Relaxed structures: amorphous SiO2/HfO2 with an oxide layer of 75% Sm and 25% Bi

Each slab has the added oxide between SiO2 below and HfO2 above. Learned potentials melted, quenched and relaxed it. DFT then relaxed only its middle, for up to 12 steps.

A slab (Bi2Hf24O108Si24Sm6), relaxed in r2SCAN:
164
Lattice="10.5 0 0 0 10.5 0 0 0 29" pbc="T T F"
O 1.267 0.123 5.047
O 6.557 0.323 5.242
O 2.345 2.781 5.219
O 0.49 7.967 5.152
O 9.202 10.196 5.288
O 3.813 0.568 5.359
O 9.549 5.747 5.54
O 5.148 8.707 5.648
Si 0.176 9.542 5.62
Si 2.338 1.19 5.677
O 1.743 5.409 5.705
O 7.135 4.186 5.865
O 4.388 4.452 5.933
Si 0.481 6.482 5.938
Si 5.132 10.328 5.905
O 7.004 6.656 5.961
Si 2.765 4.144 6.075
Si 8.097 5.47 6.241
Si 7.849 10.387 6.173
Si 6.256 7.944 6.58
Si 5.749 4.013 6.756
O 7.51 8.94 6.844
O 0.181 9.492 7.234
O 1.971 1.234 7.261
O 5.652 2.505 7.31
O 7.8 0.941 7.434
O 5.297 0.058 7.53
O 0.517 6.892 7.512
O 2.685 3.723 7.645
O 8.501 5.274 7.816
O 5.387 7.601 7.91
Si 6.307 1.23 8.082
O 5.978 4.854 8.146
Si 0.326 8.301 8.302
Si 2.272 2.344 8.39
Si 7.348 5.204 8.941
O 9.425 8.667 9.061
O 0.936 2.776 9.236
O 3.403 1.879 9.454
Si 5.325 7.17 9.51
O 1.295 7.967 9.598
O 6.398 1.126 9.668
O 6.914 6.543 9.797
O 7.864 4.052 9.918
O 0.851 5.403 10.059
O 4.423 6.033 10.13
Si 0.937 3.847 10.473
O 5.063 8.409 10.611
Si 0.748 6.9 10.737
Si 9.341 8.971 10.657
Si 7.319 0.684 10.94
Si 3.721 2.547 10.907
O 7.856 9.653 10.864
O 8.453 1.814 11.121
O 4.995 3.405 11.129
O 9.746 7.437 11.207
O 2.295 3.337 11.297
Si 8.536 3.43 11.278
O 10.163 3.591 11.416
O 10.331 9.996 11.37
O 2.67 9.325 11.679
Sm 5.818 5.252 11.86
Si 4.048 8.6 11.899
O 3.759 1.297 12.021
O 1.524 6.697 12.12
O 6.406 0.878 12.242
Sm 1.413 0.559 12.376
O 7.804 4.208 12.442
O 3.918 7.215 12.885
Si 5.003 0.622 12.956
O 4.887 9.49 13.031
Si 2.411 6.704 13.46
O 5.225 4.695 13.923
O 1.025 2.408 13.992
Bi 3.215 3.327 14.092
O 2.399 5.278 14.188
O 4.988 1.229 14.409
O 1.85 10.376 14.439
O 1.721 7.75 14.538
Bi 9.859 4.102 14.668
O 7.276 6.64 14.885
O 7.879 3.346 15.102
O 7.399 9.536 15.2
Sm 5.584 8.197 15.337
Hf 6.44 4.812 15.424
Sm 9.027 7.974 15.367
Si 1.987 9.095 15.442
Sm 6.799 1.299 15.808
Sm 1.197 1.392 16.117
O 2.925 2.781 16.087
O 3.483 9.146 16.066
O 9.797 5.954 16.167
O 10.188 3.013 16.405
O 5.544 3.258 16.358
O 0.63 9.374 16.395
O 5.175 6.098 16.475
O 8.446 0.912 17.43
O 5.365 0.973 17.584
O 5.98 8.584 17.564
Hf 4.196 2.681 17.675
O 8.816 8.032 17.716
O 7.997 4.522 17.833
O 2.853 0.887 17.941
O 2.926 4.599 17.964
Hf 9.522 5.995 18.145
Hf 9.152 2.724 18.184
Hf 4.349 6.029 18.265
O 3.395 7.855 18.257
Hf 4.456 9.77 18.265
Hf 9.494 9.89 18.322
O 0.15 1.325 18.532
O 10.464 4.181 18.839
O 5.228 4.006 18.909
O 0.746 6.539 19.011
Hf 6.921 8.218 19.427
O 0.655 9.503 19.409
O 5.887 6.43 19.482
Hf 1.776 0.85 19.621
Hf 1.768 4.59 19.559
Hf 6.977 4.603 19.629
Hf 1.97 7.969 19.63
O 2.651 2.731 19.934
O 8.372 6.242 19.919
O 5.584 9.515 19.858
O 8.438 9.598 19.919
O 8.209 2.938 19.966
O 3.069 9.791 20.023
O 3.044 6.16 20.111
O 1.852 1.001 21.696
O 7.098 1.006 21.701
O 1.843 4.505 21.7
O 7.095 4.5 21.686
O 1.845 7.995 21.701
O 7.098 7.996 21.695
O 4.376 0.999 21.895
O 9.624 1.003 21.889
O 4.369 4.5 21.888
O 9.622 4.503 21.898
O 4.373 7.998 21.889
O 9.623 8.004 21.902
Hf 3.259 2.75 22.179
Hf 8.508 2.753 22.18
Hf 3.255 6.25 22.183
Hf 8.51 6.252 22.18
Hf 3.26 9.749 22.181
Hf 8.511 9.753 22.185
Hf 0.595 1.002 23.278
Hf 5.844 1 23.284
Hf 0.593 4.502 23.287
Hf 5.846 4.499 23.271
Hf 0.596 8.001 23.288
Hf 5.844 7.997 23.277
O 7.137 6.246 23.647
O 1.888 2.753 23.651
O 4.697 2.751 23.705
O 7.138 2.757 23.652
O 9.947 2.75 23.708
O 4.697 6.25 23.704
O 1.887 6.252 23.661
O 9.946 6.253 23.713
O 4.698 9.748 23.708
O 7.137 9.749 23.652
O 1.889 9.752 23.651
O 9.949 9.758 23.713

A slab (Bi2Hf24O108Si24Sm6), relaxed in r2SCAN:
164
Lattice="10.5 0 0 0 10.5 0 0 0 30" pbc="T T F"
O 7.506 3.908 5.43
O 5.923 6.235 5.62
O 10.264 2.8 5.707
Si 8.931 3.667 6.216
Si 6.281 4.722 6.191
O 3.517 6.931 6.248
O 1.143 0.468 6.337
O 2.437 2.69 6.344
O 4.933 3.802 6.263
O 5.306 8.948 6.261
O 9.44 5.187 6.526
Si 5.055 7.336 6.485
O 4.754 1.205 6.555
Si 0.943 2.064 6.623
O 1.452 8.335 6.744
Si 3.985 2.627 6.892
O 1.377 5.684 7.068
Si 4.836 10.209 7.22
Si 2.263 7.018 7.252
Si 1.723 9.815 7.322
O 8.547 2.899 7.599
O 3.308 9.922 7.647
O 6.855 5.044 7.68
Si 10.419 5.594 7.747
O 5.298 7.05 8.072
O 0.447 2.175 8.192
O 3.798 2.827 8.496
O 10.167 6.987 8.524
O 5.816 10.239 8.526
Si 6.586 6.3 8.665
O 7.691 7.498 8.73
O 1.031 9.946 8.744
Si 9.658 3 8.777
O 2.628 7.058 8.832
O 10.247 4.505 8.929
Si 9.05 7.407 9.615
Si 6.31 0.284 9.924
O 7.908 0.461 9.919
Si 4.098 2.566 10.096
O 6.356 5.699 10.139
O 9.584 8.768 10.222
Si 0.495 9.583 10.199
O 5.538 1.672 10.263
O 9.193 2.63 10.251
Si 2.584 7.341 10.442
O 2.879 1.665 10.757
O 1.637 8.642 10.839
O 10.466 0.448 10.895
Si 9.009 1.149 10.905
O 8.694 6.444 10.911
O 4.076 7.789 10.993
O 4.444 3.726 11.111
O 5.936 9.717 11.054
O 2.014 6.098 11.223
Si 7.171 6.134 11.462
Si 5.27 8.477 11.804
O 6.477 7.434 12.131
Si 2.623 1.38 12.355
O 8.409 1.351 12.355
Sm 5.912 2.831 12.578
O 7.068 4.936 12.552
O 1.898 0.049 12.77
Sm 0.838 5.378 12.934
O 4.189 1.198 12.967
O 1.816 2.674 13.05
O 4.745 9.109 13.222
O 9.267 5.542 13.678
Si 4.947 0.105 13.995
O 6.455 0.656 13.987
Si 7.895 4.835 14.056
Sm 2.395 8.954 14.199
O 7.89 3.223 14.251
O 1.248 7.051 14.285
Hf 8.395 1.211 14.414
O 4.918 3.408 14.394
Si 1.35 2.764 14.661
O 0.052 1.8 14.927
O 1.078 4.322 14.934
O 9.332 9.964 15.058
O 7.147 5.629 15.228
Bi 8.966 7.817 15.248
O 4.163 10.32 15.334
O 2.648 2.377 15.545
Si 4.04 3.285 15.711
O 1.501 9.954 15.939
O 3.593 7.66 16.102
O 3.668 4.801 16.236
O 8.193 1.304 16.368
Sm 1.8 6.215 16.393
O 7.24 8.255 16.46
Hf 10.399 0.458 16.631
Sm 5.49 6.426 16.561
O 10.263 7.62 16.892
O 4.74 2.612 17.015
Sm 3.378 9.514 17.392
Bi 7.886 3.009 17.584
O 10.138 2.254 17.651
Hf 7.229 8.911 18.319
O 9.182 10.044 18.268
O 5.599 10.174 18.299
O 5.311 5.052 18.372
O 1.98 7.634 18.388
O 1.306 10.289 18.372
O 9.352 4.629 18.508
O 1.994 4.87 18.463
Hf 3.902 3.598 18.599
O 5.947 7.473 18.688
Hf 0.138 8.45 18.786
O 2.296 2.31 19.002
Hf 0.534 3.475 18.997
O 8.642 7.63 19.166
O 7.644 1.85 19.34
O 4.972 2.447 19.735
Hf 5.549 0.669 20.028
Hf 1.816 0.71 20.101
Hf 9.041 0.656 20.097
Hf 9.087 5.886 20.074
Hf 5.387 6.102 20.088
Hf 2.181 6.282 20.07
O 0.1 1.941 20.313
O 0.323 7.13 20.276
O 3.806 7.307 20.367
O 3.68 10.37 20.38
O 3.734 4.741 20.492
O 7.247 5.17 20.545
O 7.304 9.984 20.491
O 0.294 4.664 20.619
O 0.194 9.849 20.57
O 1.999 0.664 22.222
O 5.5 0.668 22.222
O 9 0.663 22.223
O 1.998 5.912 22.206
O 5.496 5.916 22.205
O 9.002 5.912 22.209
O 1.999 3.382 22.406
O 5.501 3.387 22.409
O 9.003 3.382 22.404
O 1.998 8.637 22.413
O 5.5 8.641 22.416
O 8.998 8.637 22.413
Hf 0.251 4.499 22.688
Hf 3.749 4.498 22.687
Hf 7.253 4.499 22.685
Hf 0.249 9.751 22.704
Hf 3.749 9.751 22.704
Hf 7.25 9.752 22.706
Hf 2 1.914 23.804
Hf 5.501 1.916 23.803
Hf 9.002 1.917 23.803
Hf 1.998 7.158 23.795
Hf 5.498 7.159 23.795
Hf 8.999 7.16 23.796
O 0.253 0.617 24.18
O 3.75 0.617 24.179
O 7.25 0.619 24.181
O 0.249 3.061 24.222
O 3.749 3.06 24.22
O 7.253 3.061 24.218
O 0.252 5.863 24.164
O 3.748 5.861 24.163
O 7.247 5.864 24.159
O 0.247 8.304 24.226
O 3.747 8.303 24.224
O 7.25 8.305 24.228

A slab (Bi2Hf24O108Si24Sm6), relaxed in r2SCAN:
164
Lattice="10.5 0 0 0 10.5 0 0 0 30" pbc="T T F"
O 0.204 5.249 5.472
O 2.096 7.242 5.606
O 9.776 2.42 5.727
O 10 7.893 5.828
O 7.37 8.236 5.811
O 7.091 1.838 5.873
O 4.869 7.239 5.941
O 8.949 10.359 5.936
Si 0.604 6.722 6.093
Si 10.411 3.842 6.309
Si 8.625 1.405 6.359
Si 8.78 8.806 6.409
O 4.255 3.054 6.477
Si 3.409 7.758 6.45
O 3.461 9.398 6.475
Si 6.324 7.329 6.663
Si 5.748 2.313 6.76
O 1.421 3.504 6.892
O 7.015 5.874 6.852
O 9.135 4.276 7.222
O 5.224 0.851 7.281
Si 2.862 2.906 7.399
Si 3.783 0.12 7.506
O 2.651 1.291 7.468
O 6.499 3.457 7.632
Si 7.624 4.631 7.676
O 0.657 6.54 7.71
O 3.221 7.095 7.928
O 8.755 1.414 8.002
O 6.136 8.044 8.127
O 8.639 8.682 8.058
Si 1.826 6.92 8.752
O 3.176 3.6 8.857
Si 7.291 8.768 9.017
O 3.758 9.966 8.967
O 7.843 4.937 9.24
O 7.026 10.352 9.265
Si 8.156 1.017 9.437
O 1.567 8.406 9.354
O 1.867 5.753 9.827
Si 2.474 9.631 9.936
O 1.512 0.463 10.043
O 7.418 2.319 10.001
Si 2.933 4.583 10.108
O 7.544 8.052 10.434
O 9.371 0.63 10.454
Si 7.674 3.843 10.455
O 4.282 5.334 10.58
Si 0.341 0.664 11.144
O 2.297 3.68 11.255
O 8.975 3.874 11.39
O 6.413 4.127 11.409
O 2.871 9.217 11.446
Si 5.336 5.247 11.8
Si 7.555 7.409 11.943
O 0.527 1.991 12.076
O 8.814 6.372 12.052
O 6.113 6.622 12.098
O 0.425 9.902 12.175
Si 1.304 3.36 12.466
Si 9.221 4.902 12.647
Si 1.837 9.181 12.738
O 0.332 4.584 12.897
O 4.564 4.637 13.09
O 7.655 8.513 13.102
O 1.52 7.751 13.34
Bi 8.515 10.36 13.588
O 2.354 3.131 13.714
O 2.515 10.133 13.861
O 8.402 4.601 13.972
Si 3.54 4.123 14.235
O 6.932 0.73 14.873
O 2.973 5.377 15.065
O 9.71 9.921 15.173
Sm 6.963 3.427 15.259
O 4.44 3.425 15.409
Sm 1.917 7.446 15.5
Bi 2.611 0.75 15.607
O 8.868 2.674 15.978
O 4.609 0.073 16.057
Si 6.184 0.518 16.308
O 4.161 7.219 16.387
O 6.285 5.202 16.565
Hf 4.338 5.154 16.713
O 2.345 9.396 16.713
O 0.921 2.353 16.826
Sm 10.203 4.241 16.827
Sm 9.639 0.839 16.878
O 1.05 6.12 17.023
O 6.43 1.936 17.056
O 6.534 9.656 17.148
Hf 4.388 8.869 17.386
O 3.224 4.663 18.31
O 8.481 4.039 18.564
O 3.202 0.436 18.77
O 8.34 0.711 18.785
Sm 7.099 5.966 18.845
O 3.089 7.905 18.783
O 5.591 7.983 18.834
O 0.458 0.514 18.858
Sm 1.853 2.422 18.942
O 5.715 4.063 18.909
O 8.301 7.91 18.865
O 0.567 4.35 18.952
Hf 1.697 6.1 19.08
O 0.557 7.844 19.054
O 5.838 0.703 19.202
Hf 6.993 2.445 19.173
Hf 7.119 9.513 19.307
Hf 1.802 9.486 19.361
Hf 4.393 0.741 20.524
Hf 9.675 0.76 20.502
O 3.41 2.565 20.508
Hf 9.664 4.206 20.454
Hf 4.482 4.292 20.474
O 8.59 5.92 20.549
O 3.239 5.98 20.518
Hf 4.403 7.714 20.538
Hf 9.611 7.725 20.475
O 8.496 2.489 20.619
O 3.253 9.459 20.824
O 8.541 9.548 20.779
O 0.531 2.438 20.873
O 0.578 6.016 20.885
O 5.773 6.038 20.854
O 5.869 2.538 20.955
O 5.827 9.384 20.959
O 0.568 9.56 20.977
O 4.671 0.742 22.597
O 9.922 0.743 22.596
O 4.671 4.243 22.598
O 9.922 4.242 22.593
O 4.672 7.742 22.595
O 9.921 7.748 22.595
O 1.95 0.747 22.79
O 7.2 0.74 22.795
O 1.95 4.246 22.792
O 7.198 4.239 22.792
O 1.949 7.748 22.787
O 7.199 7.744 22.793
Hf 0.836 2.496 23.078
Hf 6.084 2.49 23.082
Hf 0.836 5.997 23.075
Hf 6.085 5.991 23.08
Hf 0.833 9.497 23.076
Hf 6.085 9.492 23.081
Hf 3.419 0.743 24.182
Hf 8.673 0.741 24.183
Hf 3.421 4.244 24.183
Hf 8.672 4.241 24.179
Hf 3.419 7.745 24.178
Hf 8.672 7.744 24.181
O 9.968 5.996 24.549
O 4.71 9.492 24.549
O 2.274 2.496 24.607
O 4.716 2.492 24.555
O 7.525 2.493 24.609
O 9.967 2.495 24.552
O 2.275 5.997 24.602
O 4.718 5.996 24.555
O 7.527 5.991 24.604
O 2.269 9.496 24.606
O 7.521 9.493 24.614
O 9.963 9.497 24.551

A slab (Bi2Hf24O108Si24Sm6), relaxed in r2SCAN:
164
Lattice="10.5 0 0 0 10.5 0 0 0 29" pbc="T T F"
O 7.592 0.254 5.044
O 5.003 0.852 5.035
O 8.409 8.034 5.049
O 2.281 0.068 5.321
O 10.147 10.115 5.27
O 7.334 5.437 5.421
O 4.732 4.597 5.484
O 6.743 2.852 5.59
Si 8.635 9.6 5.572
Si 6.46 1.243 5.705
Si 3.574 0.929 5.833
O 3.147 2.494 5.788
O 2.041 4.934 5.758
O 9.927 5.965 5.854
Si 8.407 6.592 5.88
Si 6.264 4.363 6.04
Si 3.355 4.049 6.173
Si 0.918 10.482 6.219
Si 0.693 5.272 6.625
O 0.814 1.424 6.941
O 8.428 9.501 7.181
O 3.861 0.274 7.309
O 6.341 0.931 7.297
O 0.218 3.897 7.29
O 7.872 6.981 7.372
O 0.94 9.397 7.423
O 5.873 8.886 7.488
O 6.105 4.55 7.671
O 3.555 4.084 7.798
O 1.153 6.205 7.853
Si 7.405 8.448 7.877
Si 5.293 10.36 7.949
Si 0.314 2.493 8.031
O 9.287 2.164 8.425
Si 4.897 4.13 8.712
Si 0.564 9.489 9.022
O 1.452 2.457 9.175
Si 0.749 6.489 9.401
O 9.886 0 9.549
O 5.391 2.76 9.466
O 0.191 8.007 9.49
O 7.573 8.503 9.487
O 5.111 10.346 9.531
Si 9.202 1.438 9.879
O 4.392 5.117 9.879
O 1.875 9.989 9.858
O 10.139 5.493 9.985
O 2.125 6.384 10.299
O 7.688 1.596 10.355
Si 6.288 2.341 10.77
Si 1.282 2.578 10.76
Si 3.111 5.26 10.893
O 10.174 2.275 10.982
Si 7.539 8.456 11.128
Si 5.112 10.146 11.127
O 2.105 3.911 11.223
Si 2.149 10.313 11.412
O 5.97 8.852 11.55
O 2.083 1.45 11.631
O 5.585 1.122 11.662
O 7.63 6.881 11.65
O 6.432 3.532 11.812
O 3.654 9.877 11.762
O 8.463 9.516 11.862
Bi 9.35 5.606 11.995
O 3.837 5.427 12.292
O 1.094 9.638 12.422
O 10.398 7.31 12.478
Sm 5.849 5.882 13.193
Si 0.952 8.213 13.258
O 2.4 7.536 13.352
Sm 3.235 3.167 13.575
O 7.751 4.751 13.751
Sm 6.511 2.557 13.992
Sm 9.099 9.992 13.963
O 2.216 4.955 14.322
O 4.545 1.474 14.426
O 5.07 4.193 14.523
Si 2.802 6.438 14.484
O 0.394 8.65 14.709
O 4.372 6.751 14.781
O 8.015 8.373 14.791
O 7.645 0.862 14.948
O 1.687 2.571 15.005
Bi 4.601 10.023 15.169
Si 8.164 4.797 15.342
O 9.705 5.118 15.481
O 2.464 10.046 15.466
O 7.671 3.321 15.849
O 1.96 6.706 15.862
O 10.236 0.84 16.011
O 7.235 5.972 15.995
Hf 1.631 1.207 16.407
Sm 1.048 4.545 16.42
Hf 1.404 8.5 16.61
Hf 8.451 1.549 16.736
Hf 8.002 8.06 16.69
Sm 5.184 5.958 16.784
O 5.951 8.084 16.884
O 4.597 0.009 17.181
O 10.105 7.807 17.296
O 8.278 9.929 17.493
O 2.148 2.799 17.646
O 3.132 7.806 17.683
O 9.469 3.073 17.795
O 1.573 10.139 17.875
O 7.305 1.64 18.41
Hf 4.832 8.946 18.386
O 7.991 6.9 18.469
O 1.157 5.819 18.573
O 5.039 6.741 18.994
O 6.659 4.466 19.172
Hf 10.013 6.955 19.194
Hf 8.29 3.205 19.386
Hf 2.754 6.761 19.5
Hf 7.949 10.277 19.515
Hf 2.507 2.845 19.649
O 6.338 9.183 19.614
O 1.113 8.134 19.777
O 1.104 1.474 19.949
Hf 6.806 6.255 19.853
Hf 1.785 10.131 19.867
O 3.709 1.401 20.049
O 3.365 4.861 20.014
O 9.114 5.165 20.092
O 3.577 8.734 20.073
O 9.117 8.657 20.102
O 8.952 1.446 20.217
O 2.536 3.246 21.739
O 2.533 6.75 21.743
O 2.532 10.241 21.739
O 7.785 3.249 21.75
O 7.78 6.752 21.756
O 7.779 10.245 21.752
O 5.065 3.245 21.94
O 10.312 3.247 21.944
O 5.063 6.745 21.937
O 10.309 6.747 21.944
O 5.061 10.243 21.945
O 10.308 10.243 21.948
Hf 3.951 1.494 22.222
Hf 9.2 1.495 22.234
Hf 3.949 4.995 22.222
Hf 9.197 4.996 22.237
Hf 3.946 8.493 22.225
Hf 9.193 8.495 22.238
Hf 1.29 3.243 23.327
Hf 6.534 3.244 23.334
Hf 1.284 6.744 23.33
Hf 6.529 6.744 23.337
Hf 1.288 10.241 23.329
Hf 6.533 10.243 23.337
O 2.583 1.491 23.693
O 7.83 1.497 23.705
O 2.583 4.99 23.696
O 7.829 4.992 23.711
O 2.583 8.497 23.703
O 7.829 8.499 23.717
O 0.142 1.495 23.756
O 5.387 1.496 23.756
O 0.142 4.997 23.758
O 5.386 4.997 23.753
O 0.14 8.492 23.761
O 5.386 8.491 23.756

A slab (Bi2Hf24O108Si24Sm6), relaxed in r2SCAN:
164
Lattice="10.5 0 0 0 10.5 0 0 0 29" pbc="T T F"
O 1.678 7.81 5.14
O 2.26 10.498 5.373
O 1.025 2.388 5.583
O 1.518 5.007 5.638
O 9.948 6.637 5.605
O 4.038 8.484 5.792
O 7.526 5.428 5.911
Si 1.042 6.544 5.922
Si 2.509 8.99 5.898
Si 2.102 1.363 6.248
O 3.497 2.172 6.238
O 5.747 3.474 6.313
O 9.637 4.157 6.331
O 5.216 6.1 6.273
O 5.687 0.768 6.398
Si 0.705 3.779 6.358
Si 9.001 5.64 6.46
Si 6.244 4.941 6.759
Si 4.938 7.596 6.801
Si 4.978 2.168 6.853
O 6.199 8.6 7.073
O 1.365 6.654 7.521
O 2.074 9.091 7.451
Si 6.011 10.142 7.539
O 1.629 1.094 7.797
O 0.963 3.523 7.96
O 8.922 6.267 7.952
O 7.383 0.137 8.207
O 4.189 7.248 8.169
O 9.574 1.588 8.256
O 6.573 4.87 8.366
Si 1.471 7.997 8.446
O 4.911 2.234 8.496
Si 0.591 2.062 8.6
O 4.709 10.22 8.565
O 10.448 8.305 8.873
Si 8.236 1.189 9.075
O 7.351 2.501 9.332
Si 9.386 7.138 9.282
Si 4.392 1.016 9.469
Si 3.72 6.905 9.671
Si 6.7 3.923 9.764
O 2.382 7.817 9.763
O 2.879 0.873 10.004
O 3.282 5.408 10.056
O 8.252 8.03 10.117
O 0.735 2.208 10.167
O 8.842 0.467 10.355
O 5.264 3.846 10.487
O 10.043 6.222 10.481
O 4.909 7.222 10.729
O 5.27 0.986 10.863
O 7.713 4.306 11.034
Si 2.003 1.726 11.13
O 2.742 3.17 11.239
Si 3.854 4.343 11.16
Si 8.148 8.511 11.664
Si 9.525 0.793 11.77
O 4.04 9.318 11.849
O 0.793 8.099 11.932
O 0.678 0.781 11.973
Si 10.417 6.783 11.985
Si 5.082 8.047 12.101
O 6.611 8.627 12.102
Si 4.529 0.337 12.152
O 8.939 2.186 12.302
O 8.881 9.855 12.392
O 3.064 1.081 12.477
Si 8.03 3.548 12.467
O 8.907 7.377 12.615
O 4.104 4.749 12.68
O 0.478 5.796 13.105
Sm 1.806 9.58 13.085
O 6.712 3.164 13.333
O 5.328 0.408 13.52
O 4.669 7.498 13.52
O 8.729 4.504 13.595
Sm 4.552 2.627 14.11
O 0.072 10.086 14.527
Sm 3.645 5.816 14.705
Bi 8.939 8.944 14.718
Hf 10.108 5.633 14.943
O 2.804 3.568 15.014
O 2.816 9.48 15.061
Hf 7.272 4.181 15.157
O 5.358 4.442 15.28
Bi 4.838 9.605 15.523
O 8.144 5.927 15.718
O 10.206 7.629 15.698
O 1.502 5.712 15.792
O 4.572 1.246 15.989
O 10.185 3.997 16.058
O 7.824 2.611 16.167
O 0.842 1.868 16.345
O 4.254 7.198 16.491
Hf 1.743 3.635 16.607
Sm 1.206 10.281 16.572
Hf 9.464 2.416 17.257
O 9.639 0.459 17.73
O 6.067 10.292 17.745
Sm 1.317 6.841 17.787
O 3.141 10.239 17.803
O 2.882 5.11 17.908
Sm 7.881 6.712 17.928
Hf 4.572 1.209 18.011
O 6.205 5.161 17.965
O 3.025 2.599 18.193
O 9.898 5.927 18.231
Hf 4.567 6.473 18.281
O 0.845 8.914 18.457
O 0.565 3.353 18.559
O 8.424 3.257 18.868
O 5.956 7.703 18.975
O 8.402 8.615 18.951
O 5.609 2.399 19.206
O 3.084 7.577 19.174
Hf 6.549 9.551 19.493
Hf 9.785 9.964 19.452
Hf 2.769 4.025 19.588
Hf 6.538 4.025 19.567
Hf 9.866 4.54 19.635
Hf 2.696 9.469 19.588
O 4.541 5.053 20.018
O 4.557 10.442 19.995
O 8.063 0.327 20.144
O 1.244 5.343 20.119
O 8.041 5.483 20.113
O 1.135 0.215 20.153
O 2.858 4.18 21.744
O 6.36 4.18 21.746
O 9.86 4.182 21.747
O 2.859 9.43 21.733
O 6.357 9.433 21.734
O 9.86 9.436 21.732
O 2.858 1.456 21.928
O 6.359 1.457 21.931
O 9.859 1.461 21.929
O 2.859 6.704 21.939
O 6.36 6.705 21.937
O 9.86 6.707 21.927
Hf 1.108 0.342 22.215
Hf 4.608 0.341 22.214
Hf 8.109 0.343 22.214
Hf 1.108 5.59 22.228
Hf 4.609 5.59 22.229
Hf 8.11 5.589 22.23
Hf 2.859 2.922 23.324
Hf 6.359 2.922 23.326
Hf 9.859 2.923 23.327
Hf 2.859 8.179 23.32
Hf 6.36 8.179 23.32
Hf 9.86 8.177 23.314
O 1.109 1.773 23.746
O 4.607 1.774 23.744
O 8.109 1.774 23.748
O 1.11 4.216 23.7
O 4.608 4.216 23.698
O 8.108 4.215 23.702
O 1.104 7.029 23.75
O 8.113 7.03 23.75
O 1.108 9.468 23.686
O 4.607 9.47 23.687
O 8.106 9.469 23.683
O 4.61 7.029 23.753

A slab (Bi2Hf24O108Si24Sm6), relaxed in r2SCAN:
164
Lattice="10.5 0 0 0 10.5 0 0 0 30" pbc="T T F"
O 0.426 2.668 5.494
O 3.056 2.138 5.616
O 5.72 2.302 5.559
O 8.345 2.953 5.646
O 6.562 4.777 6.124
Si 6.883 3.196 6.254
Si 4.426 1.811 6.407
Si 1.737 2.535 6.449
Si 9.728 3.36 6.354
O 4.343 6.039 6.449
O 10.031 4.957 6.479
O 3.531 8.483 6.527
O 1.696 6.511 6.628
O 4.562 0.267 6.783
Si 3.181 6.99 7.029
O 1.871 3.975 7.218
Si 5.746 5.693 7.173
Si 0.891 5.282 7.319
O 1.403 1.349 7.526
Si 4.098 9.515 7.65
O 6.633 6.939 7.661
O 4.299 2.592 7.83
O 6.863 2.815 7.849
O 9.836 2.84 7.909
O 9.449 0.381 8.383
Si 0.095 1.511 8.481
O 5.412 4.876 8.535
O 5.341 8.984 8.539
Si 5.512 3.273 8.649
O 3.284 7.019 8.663
O 7.892 8.933 8.711
O 2.936 9.624 8.801
O 0.522 5.616 8.858
Si 6.588 8.017 8.865
O 6.846 0.7 9.312
Si 8.243 10.361 9.334
O 0.547 1.773 10.019
O 5.586 2.774 10.19
Si 3.1 7.055 10.281
O 6.711 7.257 10.295
Si 0.23 6.014 10.374
Si 3.259 9.905 10.371
O 4.5 0.407 10.53
Si 5.893 1.169 10.522
O 9.383 6.922 10.461
O 1.558 6.839 10.771
O 3.619 8.447 10.91
O 8.614 10.35 10.896
O 4.03 5.999 11.084
Si 7.941 6.628 11.152
O 1.997 10.468 11.164
O 10.426 4.688 11.284
O 7.814 4.972 11.258
Si 1.022 1.207 11.47
O 8.666 2.56 11.688
O 6.649 1.138 11.943
Si 9.084 4.105 11.985
Si 8.575 0.921 12.173
O 10.294 0.701 12.386
O 1.682 2.246 12.497
Sm 6.15 3.565 12.614
O 2.604 4.593 12.627
O 7.917 7.154 12.648
Si 3.654 5.821 12.673
O 4.279 2.423 12.784
Si 2.883 3.086 13.201
O 2.996 7.102 13.39
O 8.904 4.373 13.549
O 4.949 5.302 13.51
O 8.28 0.516 13.701
Si 8.146 7.844 14.092
O 4.018 9.555 14.132
O 9.671 8.457 14.156
Sm 5.873 0.387 14.286
O 6.863 8.782 14.349
O 6.456 2.707 14.575
Si 3.227 8.251 14.587
Sm 10.438 0.134 14.734
O 2.778 3.279 14.809
O 1.706 8.63 15.137
O 9.835 2.195 15.43
O 8.145 6.884 15.417
Bi 8.281 3.651 15.503
O 4.101 7.358 15.686
Sm 4.21 5.047 15.774
Bi 10.475 7.625 16.035
O 1.951 0.836 16.411
Sm 1.168 3.029 16.407
Sm 6.252 7.965 16.383
O 5.98 10.324 16.478
O 9.645 9.535 16.665
O 9.908 4.709 16.793
O 2.358 5.043 16.989
O 5.95 5.655 17.032
Hf 2.443 0.157 18.148
O 4.257 1.354 18.242
Hf 5.894 0.085 18.412
O 7.374 8.833 18.372
O 1.083 8.983 18.422
O 4.223 9.233 18.441
O 7.841 0.918 18.462
O 0.467 0.996 18.464
O 7.745 3.619 18.521
Hf 9.445 10.206 18.598
O 0.84 3.552 18.677
O 4.287 4.138 18.722
Hf 9.536 4.762 18.709
Hf 6.222 5.007 18.885
Hf 2.341 5.003 18.955
O 8.098 6.127 19.178
O 0.457 6.112 19.263
O 2.821 6.774 19.724
O 5.725 6.727 19.837
O 2.489 1.296 19.981
Hf 4.232 2.491 20.012
Hf 0.993 7.886 20.032
Hf 7.765 2.269 20.112
Hf 7.532 7.826 20.06
Hf 4.25 8.137 20.113
O 5.945 1.344 20.151
Hf 0.659 2.185 20.18
O 9.49 8.752 20.239
O 9.437 1.074 20.431
O 9.505 3.689 20.543
O 2.517 3.793 20.626
O 6.078 3.817 20.602
O 6.011 9.169 20.593
O 2.518 9.12 20.66
O 0.757 2.627 22.239
O 4.259 2.627 22.235
O 7.767 2.625 22.239
O 0.756 7.879 22.228
O 4.258 7.88 22.229
O 7.762 7.874 22.231
O 0.755 5.153 22.43
O 4.256 5.152 22.432
O 7.759 5.152 22.431
O 0.756 10.406 22.422
O 4.261 10.405 22.425
O 7.76 10.402 22.42
Hf 2.505 4.038 22.721
Hf 6.007 4.04 22.723
Hf 9.507 4.035 22.725
Hf 2.507 9.291 22.709
Hf 6.009 9.289 22.712
Hf 9.508 9.285 22.708
Hf 0.757 1.37 23.818
Hf 4.26 1.374 23.817
Hf 7.76 1.367 23.818
Hf 0.756 6.626 23.814
Hf 4.255 6.628 23.815
Hf 7.758 6.624 23.817
O 2.507 0.224 24.237
O 6.012 0.224 24.241
O 9.506 0.219 24.238
O 2.509 2.665 24.192
O 6.007 2.666 24.192
O 9.508 2.662 24.2
O 2.505 5.477 24.245
O 6.007 5.48 24.244
O 9.505 5.475 24.248
O 2.504 7.919 24.181
O 6.004 7.92 24.187
O 9.508 7.917 24.187
